Relaxed point defects in Pt7Ag (Fm-3m)

Each is one defect in a periodic cell, named by the atoms that it adds and removes. Nearby atoms may have rearranged, and its site needn't be the most stable one. Unless it was free, the lattice is the bulk crystal's, which may come from another functional.

One Pt vacancy (Ag6Pt41), relaxed in r2SCAN:
47
Lattice="7.902 3.951 -3.951 3.951 -7.902 -3.951 -7.902 3.951 -3.951" pbc="T T T"
Pt 3.958 -1.946 -9.883
Pt 1.968 0.049 -9.889
Pt 1.966 3.91 -9.866
Ag 3.953 0.097 -7.999
Pt 1.968 1.987 -7.951
Pt 3.951 -3.943 -7.894
Pt -1.968 -1.987 -7.853
Pt 9.868 -1.987 -7.861
Pt 1.996 -1.948 -7.915
Pt 5.909 -1.95 -7.922
Pt 0 0 -7.902
Pt -1.996 1.948 -7.889
Ag -0.025 3.954 -7.905
Pt -3.951 -3.882 -7.833
Pt 1.996 0.013 -5.954
Pt 5.909 0.02 -5.952
Pt 3.958 1.981 -5.956
Pt 1.982 3.943 -5.957
Pt 3.944 -5.932 -5.897
Pt 1.993 -3.971 -5.901
Pt 5.906 -3.964 -5.899
Pt -1.966 -3.91 -5.938
Pt 0.03 -1.979 -5.923
Pt 3.951 -1.975 -5.926
Pt 7.872 -1.972 -5.93
Pt -1.968 -0.049 -5.915
Pt -3.958 1.946 -5.921
Pt 0 1.993 -5.909
Pt -1.975 3.951 -5.926
Pt 0 -3.951 -3.951
Pt -1.966 -1.964 -3.992
Pt -3.951 -0.069 -4.02
Pt 3.951 -0.008 -3.959
Pt -1.982 1.945 -3.959
Pt -5.926 1.975 -3.951
Pt 1.975 1.975 -3.951
Ag 3.926 3.954 -3.954
Ag 3.949 -4.048 -3.854
Pt 1.993 -2.001 -3.931
Ag 0.025 -0.003 -3.948
Pt 5.933 2.006 -3.943
Ag -3.926 3.948 -3.948
Pt 0 -1.953 -1.953
Pt -1.975 0 -1.975
Pt -3.951 1.953 -1.998
Pt 3.951 1.958 -1.993
Pt 1.969 0.008 -1.945
